Relaxed surfaces of AgNiVO4 (P4122)

Miller indices refer to the conventional cell with roughly a = 6.1 Å, c = 8.6 Å. A slab's termination, or an adsorbate's site, needn't be the most stable one. Unless it was free, the lattice is the bulk crystal's, which may come from another functional.

A (111) slab (12 Ag, 12 Ni, 48 O and 12 V atoms, net moment 24 μB), relaxed in r2SCAN with the first 36 atoms held:
84
Lattice="8.6036 0 0 4.3018 9.5797 0 0 0 28.0108" pbc="T T F"
V 4.302 7.539 11.65
O 7.276 5.963 11.807
O 1.328 1.128 11.897
O 5.205 1.342 11.862
Ag 7.608 1.425 11.901
O 3.398 6.063 12
Ag 9.599 6.143 12.044
V 6.276 4.74 12.453
Ag 9.599 3.337 12.862
O 3.398 3.418 12.905
O 5.205 8.138 13.043
Ag 7.608 8.055 13.005
O 9.931 8.352 13.008
O 7.276 3.517 13.098
V 4.302 1.942 13.256
O 3.176 0.775 13.789
O 5.3 5.373 13.782
Ni 1.08 0.426 13.89
Ni 3.222 5.212 13.898
O 7.606 0.428 14.089
O 9.729 5.339 14.239
V 10.931 8.564 14.375
O 5.428 2.21 14.51
O 3.304 7.121 14.66
Ni 7.524 2.338 14.851
Ni 5.382 7.124 14.859
O 0.998 2.177 14.967
O 7.478 6.774 14.96
V 8.604 5.607 15.493
O 2.974 4.032 15.651
O 9.931 8.776 15.741
O 5.205 8.99 15.706
Ag 7.608 9.073 15.744
O 7.7 4.131 15.844
Ag 5.297 4.212 15.887
V 1.974 2.809 16.296
O 9.754 6.314 7.478
O 8.944 3.489 7.969
O 11.403 8.34 8.101
Ag 5.015 8.27 8.307
V 10.626 6.877 8.672
Ag 5.248 5.376 8.77
Ag 7.164 0.69 8.903
O 7.369 5.441 9.103
O 1.413 0.637 9.194
O 3.17 5.61 9.223
V 8.318 3.956 9.343
O 7.11 2.607 9.782
O 9.462 7.341 10.008
O 3.328 2.402 10.17
Ni 7.467 7.102 10.159
Ni 5.266 2.503 10.264
O 5.447 7.338 10.408
V 2.361 0.942 10.497
O 9.605 4.173 10.547
O 7.72 9.102 10.738
Ni 3.052 4.343 10.763
O 11.773 8.704 11.147
Ni 9.733 8.982 11.093
O 5.256 4.195 11.179
Ag 5.31 1.356 16.831
O 7.674 1.445 16.844
O 2.987 1.559 16.913
O 9.571 6.196 16.886
Ag 3.622 6.095 17.012
V 12.858 9.509 17.124
O 5.941 6.536 17.184
Ni 9.836 8.057 17.507
O 9.574 3.341 17.612
Ni 7.601 3.432 17.733
O 11.736 8.294 17.679
O 5.671 3.353 18.106
O 8.034 8.252 18.179
O 1.046 0.125 18.358
Ni 9.877 5.021 18.473
V 7.023 6.748 18.473
Ni 2.901 0.502 18.592
O 7.931 5.225 18.708
O 3.047 4.595 19.021
V 4.405 3.36 19.361
O 3.836 1.751 19.581
O 6.196 7.132 19.848
Ag 4.309 6.19 19.871
O 5.076 3.828 20.738

A (111) slab (20 Ag, 20 Ni, 80 O and 20 V atoms, net moment 40 μB), relaxed in r2SCAN with the first 36 atoms held:
140
Lattice="8.6036 0 0 4.3018 9.5797 0 0 0 35.6981" pbc="T T F"
V 8.604 5.607 15.493
O 2.974 4.032 15.651
O 9.931 8.776 15.741
O 5.205 8.99 15.706
Ag 7.608 9.073 15.744
O 7.7 4.131 15.844
Ag 5.297 4.212 15.887
V 1.974 2.809 16.296
Ag 5.297 1.406 16.705
O 7.7 1.486 16.749
Ag 3.306 6.124 16.848
O 2.974 1.586 16.942
O 9.507 6.207 16.887
O 5.629 6.421 16.852
V 8.604 0.01 17.099
O 9.602 3.441 17.625
O 11.78 8.423 17.632
Ni 7.524 3.28 17.742
Ni 9.683 8.074 17.734
O 7.606 8.076 17.932
O 5.428 3.407 18.083
V 6.629 6.633 18.218
O 1.126 0.279 18.354
O 7.606 5.189 18.504
Ni 3.222 0.406 18.695
Ni 9.683 5.192 18.702
O 5.3 0.245 18.811
O 3.176 4.842 18.804
V 4.302 3.675 19.337
O 7.276 2.1 19.495
O 9.507 7.059 19.549
O 5.629 6.845 19.585
Ag 3.306 7.142 19.588
O 3.398 2.199 19.688
Ag 9.599 2.28 19.731
V 6.276 0.877 20.14
O 9.671 6.333 7.509
O 8.829 3.552 7.819
O 11.309 8.389 8.05
Ag 4.907 8.385 8.363
Ag 5.257 5.45 8.748
V 10.583 6.916 8.663
Ag 7.069 0.743 8.812
O 1.487 0.697 9.132
O 7.354 5.483 9.13
V 8.299 3.988 9.242
O 3.184 5.678 9.161
O 7.098 2.647 9.711
O 9.478 7.328 10.051
O 3.378 2.462 10.153
Ni 7.472 7.12 10.205
Ni 5.3 2.53 10.333
V 2.435 0.973 10.439
O 9.641 4.168 10.387
O 5.457 7.385 10.412
Ni 3.063 4.392 10.643
O 7.771 9.13 10.667
O 11.766 8.734 11.144
Ni 9.746 8.981 11.145
O 5.275 4.235 11.226
V 4.296 7.568 11.647
Ag 7.73 1.441 11.701
O 1.42 1.11 11.853
O 5.213 1.33 11.9
O 7.264 6.026 11.922
Ag 9.619 6.032 12.005
O 3.399 6.087 11.978
V 6.283 4.763 12.518
Ag 9.649 3.332 12.647
O 3.41 3.364 12.994
Ag 7.597 8.11 12.965
O 9.914 8.326 13.047
O 7.303 3.495 13.078
O 5.205 8.145 13.062
V 4.3 1.929 13.309
Ni 1.093 0.452 13.84
O 3.174 0.745 13.834
O 5.277 5.372 13.848
Ni 3.222 5.202 13.852
O 7.611 0.431 14.062
O 9.707 5.325 14.234
V 10.947 8.573 14.377
O 5.457 2.204 14.55
O 3.3 7.117 14.667
Ni 7.535 2.347 14.798
Ni 5.373 7.136 14.839
O 1.013 2.197 14.964
O 7.48 6.777 14.979
Ag 5.295 9.062 20.494
O 7.729 9.118 20.621
Ag 7.63 4.212 20.655
O 5.204 4.295 20.75
O 9.979 4.475 20.691
O 11.571 9.24 20.811
V 8.634 7.648 20.966
O 5.293 1.508 21.495
Ni 5.403 6.157 21.544
O 7.494 6.486 21.497
Ni 3.233 1.337 21.59
O 3.334 6.161 21.757
O 1.078 1.469 21.936
V 2.387 4.705 22.024
O 9.737 7.922 22.254
O 3.298 3.228 22.393
Ni 5.336 3.267 22.457
Ni 11.793 8.054 22.55
O 7.423 2.93 22.637
O 5.295 7.919 22.601
V 8.567 1.77 23.166
O 3.031 0.209 23.348
O 9.939 5.011 23.349
O 5.129 5.087 23.439
O 7.688 0.286 23.549
Ag 7.537 5.115 23.451
Ag 5.318 0.396 23.674
V 6.333 8.503 23.881
O 9.534 2.378 24.537
O 3.388 7.197 24.527
O 7.294 7.216 24.515
Ag 9.62 7.08 24.568
Ag 3.703 2.333 24.776
V 4.23 5.662 24.843
O 6.02 2.599 25.013
Ni 9.796 4.254 25.12
O 5.36 9.058 25.204
O 3.078 4.476 25.388
Ni 11.99 9.145 25.432
O 10.068 9.069 25.847
O 8.047 4.404 25.899
Ni 1.374 1.166 26.077
O 5.337 5.839 26.072
V 7.127 2.845 26.255
Ni 7.194 6.224 26.251
O 8.062 1.323 26.447
O 3.138 0.758 26.651
V 8.758 9.082 27.045
O 8.159 7.479 27.204
Ag 4.405 2.298 27.693
O 6.326 3.203 27.651
O 9.363 9.526 28.464
